Relaxed structures: Pnma CaZrO3(010) on P63/mmc CuScO2(11-20)

2 cells of CaZrO3(010) on 1 of CuScO2(11-20), with [001] along [1-100]; the film is strained by −0.1% and −1.3% in the plane and +0.6% along its normal. The learned potential PET-MAD placed the film on the substrate, for up to three pairs of terminations. DFT then relaxed up to 6 Å on each side of the interface, with the rest of the substrate held and the rest of the film rigid, and the same atoms of each slab alone.

The interface (20 Ca, 24 Cu, 108 O, 24 Sc and 20 Zr atoms), relaxed in r2SCAN+rVV10:
196
Lattice="5.5636 0 0 0 11.3781 0 0 0 51.2" pbc="T T F"
O 1.075 1.029 6.813
O 1.072 4.646 6.823
O 4.488 6.72 6.817
O 4.487 10.335 6.823
Sc 2.779 5.684 6.933
Sc 2.78 11.372 6.933
Cu 1.067 2.837 6.953
Cu 4.499 8.527 6.956
Sc 5.561 5.685 8.246
Sc 5.562 11.375 8.245
O 3.709 1.027 8.362
Cu 3.661 2.841 8.415
O 3.707 4.657 8.367
O 1.852 6.717 8.363
Cu 1.897 8.531 8.416
O 1.853 10.347 8.367
Cu 0.94 2.843 9.932
Cu 4.628 8.533 9.932
Sc 2.781 0.001 10.003
O 0.929 1.013 9.951
O 0.928 4.675 9.954
Sc 2.781 5.688 10.002
O 4.634 6.702 9.952
O 4.635 10.365 9.952
Sc 0 0 11.547
O 3.709 1.02 11.547
Cu 3.709 2.845 11.547
O 3.709 4.669 11.547
Sc 0 5.689 11.547
O 1.855 6.709 11.547
Cu 1.855 8.534 11.547
O 1.855 10.358 11.547
Sc 2.782 0 13.153
O 0.927 1.02 13.153
Cu 0.927 2.845 13.153
O 0.927 4.669 13.153
Sc 2.782 5.689 13.153
O 4.636 6.709 13.153
Cu 4.636 8.534 13.153
O 4.636 10.358 13.153
Sc 0 0 14.759
O 3.709 1.02 14.759
Cu 3.709 2.845 14.759
O 3.709 4.669 14.759
Sc 0 5.689 14.759
O 1.855 6.709 14.759
Cu 1.855 8.534 14.759
O 1.855 10.358 14.759
Sc 2.782 0 16.365
O 0.927 1.02 16.365
Cu 0.927 2.845 16.365
O 0.927 4.669 16.365
Sc 2.782 5.689 16.365
O 4.636 6.709 16.365
Cu 4.636 8.534 16.365
O 4.636 10.358 16.365
Sc 0 0 17.971
O 3.709 1.02 17.971
Cu 3.709 2.845 17.971
O 3.709 4.669 17.971
Sc 0 5.689 17.971
O 1.855 6.709 17.971
Cu 1.855 8.534 17.971
O 1.855 10.358 17.971
Cu 0.932 2.837 19.548
O 0.965 1.019 19.56
O 0.903 4.654 19.567
Sc 2.756 5.685 19.572
O 4.61 6.7 19.573
Cu 4.647 8.524 19.581
O 4.673 10.348 19.573
Sc 2.815 11.364 19.563
O 3.777 1.007 21.148
Sc 0.07 0.007 21.168
Cu 3.718 2.828 21.192
O 3.646 4.648 21.17
Sc 5.5 5.648 21.169
O 1.777 6.694 21.158
Cu 1.844 8.515 21.186
O 1.905 10.335 21.152
O 4.549 6.717 22.718
Cu 4.651 8.533 22.68
O 1.037 1.038 22.768
Cu 0.891 2.854 22.808
O 0.812 4.673 22.84
Sc 2.689 5.683 22.786
O 4.788 10.339 22.774
Sc 2.9 11.33 22.753
O 3.849 0.964 24.237
Cu 3.729 2.831 24.201
Cu 2.014 8.517 24.16
O 3.546 4.682 24.315
O 2.006 10.35 24.348
Sc 0.169 0.022 24.385
Sc 5.456 5.835 24.373
O 1.79 6.699 24.389
O 4.5 7.261 25.658
O 4.848 10.315 25.928
O 1.243 1.115 26.064
Zr 3.069 0.024 26.177
O 5.15 4.805 26.176
Zr 3.077 5.676 26.272
O 4.101 1.886 26.506
Zr 0.24 2.913 26.464
Zr 0.339 8.518 26.471
O 2.059 4.036 26.869
O 1.616 7.004 27.014
O 1.893 9.837 26.986
Ca 0.308 11.166 28.224
O 3.541 0.16 28.305
Ca 0.426 5.475 28.343
O 3.709 5.935 28.319
O 5.246 8.77 28.342
Ca 3.157 2.625 28.436
O 5.443 3.129 28.407
Ca 2.982 8.315 28.407
O 1.374 1.134 29.856
O 1.419 6.853 29.944
O 2.071 3.983 29.986
O 2.022 9.649 30
Zr 3.081 0.023 30.326
Zr 3.125 5.729 30.344
Zr 0.372 2.885 30.414
Zr 0.327 8.574 30.405
O 4.184 1.764 30.764
O 4.819 4.592 30.822
O 4.207 7.433 30.846
O 4.792 10.291 30.806
Ca 0.256 0.32 32.376
O 0.922 2.641 32.376
Ca 3.185 3.164 32.376
O 2.518 5.485 32.376
Ca 0.256 6.008 32.376
O 0.922 8.33 32.376
Ca 3.185 8.853 32.376
O 2.518 11.174 32.376
O 4.201 1.753 33.928
O 4.798 4.596 33.926
O 4.201 7.442 33.928
O 4.798 10.286 33.926
Zr 3.11 0.04 34.387
Zr 0.328 2.885 34.387
Zr 3.11 5.729 34.387
Zr 0.328 8.574 34.387
O 1.42 1.171 34.846
O 2.016 4.017 34.848
O 1.42 6.86 34.846
O 2.016 9.706 34.848
O 3.702 0.282 36.398
Ca 3.035 2.604 36.397
O 5.3 3.128 36.398
Ca 0.403 5.449 36.398
O 3.702 5.972 36.398
Ca 3.035 8.293 36.397
O 5.3 8.817 36.398
Ca 0.403 11.138 36.398
O 1.424 1.173 37.947
O 2.018 4.017 37.947
O 1.424 6.862 37.947
O 2.018 9.706 37.947
Zr 3.111 0.039 38.408
Zr 0.329 2.885 38.408
Zr 3.111 5.728 38.408
Zr 0.329 8.573 38.408
O 4.204 1.752 38.87
O 4.801 4.597 38.87
O 4.204 7.441 38.87
O 4.801 10.286 38.87
Ca 0.276 0.329 40.402
O 0.917 2.646 40.401
Ca 3.165 3.175 40.401
O 2.522 5.491 40.4
Ca 0.276 6.018 40.402
O 0.917 8.335 40.401
Ca 3.165 8.864 40.401
O 2.522 11.18 40.4
O 4.137 1.843 42.041
O 4.864 4.688 42.041
O 4.137 7.532 42.041
O 4.864 10.377 42.041
Zr 3.086 0.035 42.45
Zr 0.352 2.88 42.449
Zr 3.086 5.724 42.45
Zr 0.352 8.569 42.449
O 1.351 1.12 42.85
O 1.351 6.809 42.85
O 2.083 3.967 42.853
O 2.083 9.656 42.853
Ca 3.261 2.567 44.234
Ca 0.178 5.41 44.235
Ca 3.261 8.256 44.234
Ca 0.178 11.099 44.235
O 3.617 0.328 44.404
O 5.384 3.174 44.403
O 3.617 6.017 44.404
O 5.384 8.863 44.403

The strained slab of Pnma CaZrO3(010) alone (20 Ca, 60 O and 20 Zr atoms), relaxed in r2SCAN+rVV10:
100
Lattice="5.5636 0 0 0 11.3781 0 0 0 32" pbc="T T F"
O 4.175 1.778 6.788
O 4.86 4.623 6.791
O 4.175 7.467 6.788
O 4.859 10.311 6.789
Zr 3.254 0.003 7.243
Zr 0.216 2.847 7.243
Zr 3.253 5.692 7.243
Zr 0.216 8.537 7.243
O 1.538 1.295 7.606
O 1.932 4.139 7.606
O 1.539 6.984 7.605
O 1.932 9.829 7.606
Ca 2.975 2.609 9.038
Ca 0.494 5.454 9.036
Ca 2.975 8.298 9.038
Ca 0.495 11.143 9.038
O 3.755 0.232 9.161
O 5.279 3.076 9.161
O 3.754 5.921 9.161
O 5.279 8.765 9.161
O 1.452 1.157 10.682
O 2.018 4.001 10.682
O 1.452 6.846 10.682
O 2.017 9.691 10.681
Zr 3.125 0.023 11.179
Zr 0.345 2.868 11.179
Zr 3.124 5.712 11.179
Zr 0.345 8.557 11.179
O 4.248 1.696 11.666
O 4.785 4.541 11.666
O 4.248 7.385 11.666
O 4.785 10.23 11.665
Ca 0.27 0.299 13.17
O 0.936 2.62 13.17
Ca 3.199 3.144 13.17
O 2.532 5.464 13.17
Ca 0.27 5.988 13.17
O 0.936 8.309 13.17
Ca 3.199 8.833 13.17
O 2.532 11.153 13.17
O 4.216 1.733 14.722
O 4.812 4.576 14.719
O 4.216 7.422 14.722
O 4.812 10.265 14.719
Zr 3.124 0.019 15.181
Zr 0.343 2.864 15.18
Zr 3.124 5.708 15.181
Zr 0.343 8.553 15.18
O 1.435 1.15 15.64
O 2.03 3.996 15.641
O 1.435 6.839 15.64
O 2.03 9.685 15.641
O 3.717 0.262 17.191
Ca 3.049 2.584 17.191
O 5.314 3.107 17.192
Ca 0.417 5.428 17.191
O 3.717 5.951 17.191
Ca 3.049 8.273 17.191
O 5.314 8.796 17.192
Ca 0.417 11.118 17.191
O 1.438 1.153 18.74
O 2.032 3.996 18.741
O 1.438 6.842 18.74
O 2.032 9.685 18.741
Zr 3.125 0.018 19.202
Zr 0.343 2.864 19.202
Zr 3.125 5.707 19.202
Zr 0.343 8.553 19.202
O 4.218 1.732 19.664
O 4.815 4.577 19.664
O 4.218 7.421 19.664
O 4.815 10.266 19.664
Ca 0.29 0.308 21.195
O 0.932 2.626 21.195
Ca 3.179 3.155 21.195
O 2.537 5.47 21.194
Ca 0.29 5.997 21.195
O 0.932 8.315 21.195
Ca 3.179 8.844 21.195
O 2.537 11.159 21.194
O 4.151 1.823 22.835
O 4.879 4.668 22.834
O 4.151 7.512 22.835
O 4.879 10.357 22.834
Zr 3.101 0.014 23.244
Zr 0.367 2.859 23.242
Zr 3.101 5.703 23.244
Zr 0.367 8.548 23.242
O 1.366 1.099 23.644
O 2.098 3.947 23.647
O 1.366 6.788 23.644
O 2.098 9.636 23.647
Ca 3.276 2.546 25.028
Ca 0.193 5.389 25.029
Ca 3.276 8.235 25.028
Ca 0.193 11.078 25.029
O 3.631 0.307 25.198
O 5.399 3.153 25.197
O 3.631 5.996 25.198
O 5.399 8.842 25.197

The interface (20 Ca, 24 Cu, 108 O, 24 Sc and 20 Zr atoms), relaxed in r2SCAN+rVV10:
196
Lattice="5.5636 0 0 0 11.3781 0 0 0 51.2" pbc="T T F"
O 1.075 1.029 6.647
O 4.488 6.72 6.65
O 1.072 4.646 6.656
O 4.487 10.335 6.656
Cu 1.067 2.837 6.786
Sc 2.779 5.684 6.766
Cu 4.499 8.527 6.789
Sc 2.78 11.372 6.766
Sc 5.561 5.685 8.08
Sc 5.562 11.375 8.078
O 3.709 1.027 8.195
Cu 3.661 2.841 8.248
O 3.707 4.657 8.2
O 1.852 6.717 8.196
Cu 1.897 8.531 8.249
O 1.853 10.347 8.2
Sc 2.781 0.001 9.836
O 0.929 1.013 9.784
Cu 0.94 2.843 9.766
O 0.928 4.675 9.787
Sc 2.781 5.688 9.836
O 4.634 6.702 9.786
Cu 4.628 8.533 9.765
O 4.635 10.365 9.786
Sc 0 0 11.38
O 3.709 1.02 11.38
Cu 3.709 2.845 11.38
O 3.709 4.669 11.38
Sc 0 5.689 11.38
O 1.855 6.709 11.38
Cu 1.855 8.534 11.38
O 1.855 10.358 11.38
Sc 2.782 0 12.986
O 0.927 1.02 12.986
Cu 0.927 2.845 12.986
O 0.927 4.669 12.986
Sc 2.782 5.689 12.986
O 4.636 6.709 12.986
Cu 4.636 8.534 12.986
O 4.636 10.358 12.986
Sc 0 0 14.592
O 3.709 1.02 14.592
Cu 3.709 2.845 14.592
O 3.709 4.669 14.592
Sc 0 5.689 14.592
O 1.855 6.709 14.592
Cu 1.855 8.534 14.592
O 1.855 10.358 14.592
Sc 2.782 0 16.198
O 0.927 1.02 16.198
Cu 0.927 2.845 16.198
O 0.927 4.669 16.198
Sc 2.782 5.689 16.198
O 4.636 6.709 16.198
Cu 4.636 8.534 16.198
O 4.636 10.358 16.198
Sc 0 0 17.804
O 3.709 1.02 17.804
Cu 3.709 2.845 17.804
O 3.709 4.669 17.804
Sc 0 5.689 17.804
O 1.855 6.709 17.804
Cu 1.855 8.534 17.804
O 1.855 10.358 17.804
Sc 2.771 0.001 19.417
O 0.915 1.023 19.407
Cu 0.924 2.841 19.386
O 0.945 4.66 19.391
Sc 2.797 5.696 19.407
O 4.655 6.712 19.404
Cu 4.644 8.534 19.403
O 4.627 10.357 19.405
Sc 5.537 0.01 20.987
O 3.687 1.01 21.014
O 3.739 4.665 20.977
Sc 0.025 5.658 20.971
O 1.863 6.705 20.996
Cu 1.853 8.53 21.038
O 1.816 10.355 20.997
Cu 3.725 2.837 21.052
Cu 4.614 8.544 22.519
O 0.895 1.029 22.645
Cu 0.894 2.846 22.635
O 0.97 4.659 22.62
Sc 2.827 5.677 22.632
O 4.684 6.748 22.564
O 4.611 10.342 22.593
Sc 2.75 11.348 22.659
Cu 2.006 8.493 23.932
O 3.892 4.661 24.005
O 3.692 0.972 24.138
Cu 3.777 2.817 24.055
Sc 0.037 5.777 24.094
Sc 5.54 11.363 24.134
O 1.924 6.68 24.227
O 1.746 10.292 24.19
O 5.538 0.362 26.117
Ca 3.101 5.467 26.103
O 5.335 6.078 26.091
Ca 3.018 11.214 26.107
O 3.883 9.077 26.217
O 3.778 3.2 26.273
Ca 0.409 8.357 26.308
Ca 0.321 2.628 26.41
O 1.494 4.149 27.604
O 2.084 6.978 27.613
O 2.086 1.267 27.717
O 1.499 9.805 27.681
Zr 3.171 2.986 28.148
Zr 0.4 5.825 28.147
Zr 3.218 8.687 28.076
Zr 0.395 0.097 28.186
O 4.923 1.887 28.569
O 4.931 7.578 28.553
O 4.288 4.722 28.65
O 4.282 10.41 28.688
O 1.008 5.599 30.142
Ca 3.245 0.424 30.187
O 2.57 2.748 30.188
Ca 0.318 3.275 30.192
Ca 3.262 6.134 30.174
O 2.611 8.426 30.159
Ca 0.351 8.941 30.179
O 1.015 11.268 30.171
O 4.875 1.847 31.708
O 4.279 4.692 31.71
O 4.875 7.535 31.708
O 4.279 10.382 31.71
Zr 0.406 0.135 32.169
Zr 3.187 2.979 32.169
Zr 0.406 5.824 32.169
Zr 3.187 8.668 32.169
O 2.093 1.267 32.63
O 1.498 4.11 32.628
O 2.093 6.956 32.63
O 1.498 9.799 32.628
O 5.377 0.378 34.18
Ca 0.48 2.699 34.18
O 3.78 3.222 34.18
Ca 3.112 5.543 34.18
O 5.377 6.067 34.18
Ca 0.48 8.388 34.18
O 3.78 8.911 34.18
Ca 3.112 11.232 34.18
O 2.095 1.267 35.73
O 1.501 4.112 35.729
O 2.095 6.956 35.73
O 1.501 9.801 35.729
Zr 0.406 0.135 36.191
Zr 3.188 2.978 36.191
Zr 0.406 5.824 36.191
Zr 3.188 8.667 36.191
O 4.878 1.847 36.652
O 4.281 4.691 36.653
O 4.878 7.536 36.652
O 4.281 10.38 36.653
Ca 3.262 0.414 38.202
O 2.595 2.735 38.201
Ca 0.333 3.259 38.202
O 0.999 5.58 38.202
Ca 3.262 6.103 38.202
O 2.595 8.424 38.201
Ca 0.333 8.947 38.202
O 0.999 11.269 38.202
O 4.875 1.847 39.751
O 4.279 4.692 39.753
O 4.875 7.535 39.751
O 4.279 10.382 39.753
Zr 0.409 0.144 40.199
Zr 3.184 2.988 40.2
Zr 0.409 5.834 40.199
Zr 3.184 8.677 40.2
O 2.089 1.273 40.689
O 1.504 4.117 40.689
O 2.089 6.962 40.689
O 1.504 9.807 40.689
O 5.348 0.359 42.215
O 3.809 3.203 42.215
O 5.348 6.048 42.215
O 3.809 8.892 42.215
Ca 0.544 2.726 42.327
Ca 3.049 5.57 42.326
Ca 0.544 8.415 42.327
Ca 3.049 11.259 42.326
O 2.006 1.404 43.774
O 1.59 4.249 43.774
O 2.006 7.093 43.774
O 1.59 9.938 43.774
Zr 0.281 0.119 44.133
Zr 3.314 2.964 44.134
Zr 0.281 5.808 44.133
Zr 3.314 8.653 44.134
O 4.932 1.904 44.572
O 4.228 4.749 44.573
O 4.932 7.593 44.572
O 4.228 10.438 44.573

The strained slab of Pnma CaZrO3(010) alone (20 Ca, 60 O and 20 Zr atoms), relaxed in r2SCAN+rVV10:
100
Lattice="5.5636 0 0 0 11.3781 0 0 0 32" pbc="T T F"
O 5.457 0.419 6.804
O 3.706 3.261 6.804
O 5.455 6.106 6.804
O 3.707 8.953 6.804
Ca 0.264 2.65 6.971
Ca 3.334 5.492 6.971
Ca 0.264 8.337 6.971
Ca 3.337 11.184 6.97
O 2.164 1.21 8.346
O 1.437 4.056 8.344
O 2.162 6.901 8.343
O 1.434 9.744 8.346
Zr 0.431 0.124 8.755
Zr 3.168 2.968 8.755
Zr 0.431 5.812 8.755
Zr 3.168 8.658 8.755
O 4.941 1.927 9.171
O 4.222 4.771 9.171
O 4.939 7.615 9.171
O 4.222 10.461 9.171
Ca 3.25 0.423 10.802
O 2.601 2.744 10.796
Ca 0.348 3.268 10.803
O 0.997 5.589 10.796
Ca 3.251 6.113 10.802
O 2.601 8.433 10.796
Ca 0.348 8.957 10.802
O 0.997 11.278 10.796
O 4.878 1.846 12.335
O 4.281 4.692 12.337
O 4.878 7.535 12.335
O 4.281 10.381 12.337
Zr 0.408 0.135 12.796
Zr 3.19 2.978 12.796
Zr 0.408 5.824 12.796
Zr 3.19 8.667 12.796
O 2.096 1.266 13.257
O 1.5 4.11 13.255
O 2.096 6.955 13.257
O 1.5 9.799 13.255
O 5.379 0.378 14.807
Ca 0.482 2.699 14.807
O 3.782 3.221 14.807
Ca 3.115 5.543 14.807
O 5.379 6.067 14.807
Ca 0.482 8.388 14.807
O 3.782 8.91 14.807
Ca 3.115 11.232 14.807
O 2.098 1.266 16.357
O 1.503 4.112 16.356
O 2.098 6.955 16.357
O 1.503 9.801 16.356
Zr 0.408 0.134 16.817
Zr 3.191 2.978 16.818
Zr 0.408 5.823 16.817
Zr 3.191 8.667 16.818
O 4.88 1.847 17.279
O 4.284 4.691 17.28
O 4.88 7.536 17.279
O 4.284 10.38 17.28
Ca 3.265 0.414 18.829
O 2.598 2.734 18.828
Ca 0.336 3.258 18.829
O 1.001 5.58 18.829
Ca 3.265 6.103 18.829
O 2.598 8.423 18.828
Ca 0.336 8.947 18.829
O 1.001 11.269 18.829
O 4.878 1.846 20.378
O 4.281 4.692 20.38
O 4.878 7.535 20.378
O 4.281 10.381 20.38
Zr 0.412 0.144 20.826
Zr 3.186 2.988 20.827
Zr 0.412 5.833 20.826
Zr 3.186 8.677 20.827
O 2.091 1.273 21.316
O 1.506 4.117 21.316
O 2.091 6.962 21.316
O 1.506 9.806 21.316
O 5.351 0.359 22.841
O 3.812 3.203 22.841
O 5.351 6.048 22.841
O 3.812 8.892 22.841
Ca 0.546 2.726 22.954
Ca 3.052 5.57 22.953
Ca 0.546 8.415 22.954
Ca 3.052 11.259 22.953
O 2.008 1.404 24.401
O 1.593 4.248 24.401
O 2.008 7.093 24.401
O 1.593 9.937 24.401
Zr 0.283 0.119 24.76
Zr 3.316 2.964 24.761
Zr 0.283 5.808 24.76
Zr 3.316 8.653 24.761
O 4.934 1.904 25.199
O 4.23 4.748 25.2
O 4.934 7.593 25.199
O 4.23 10.437 25.2
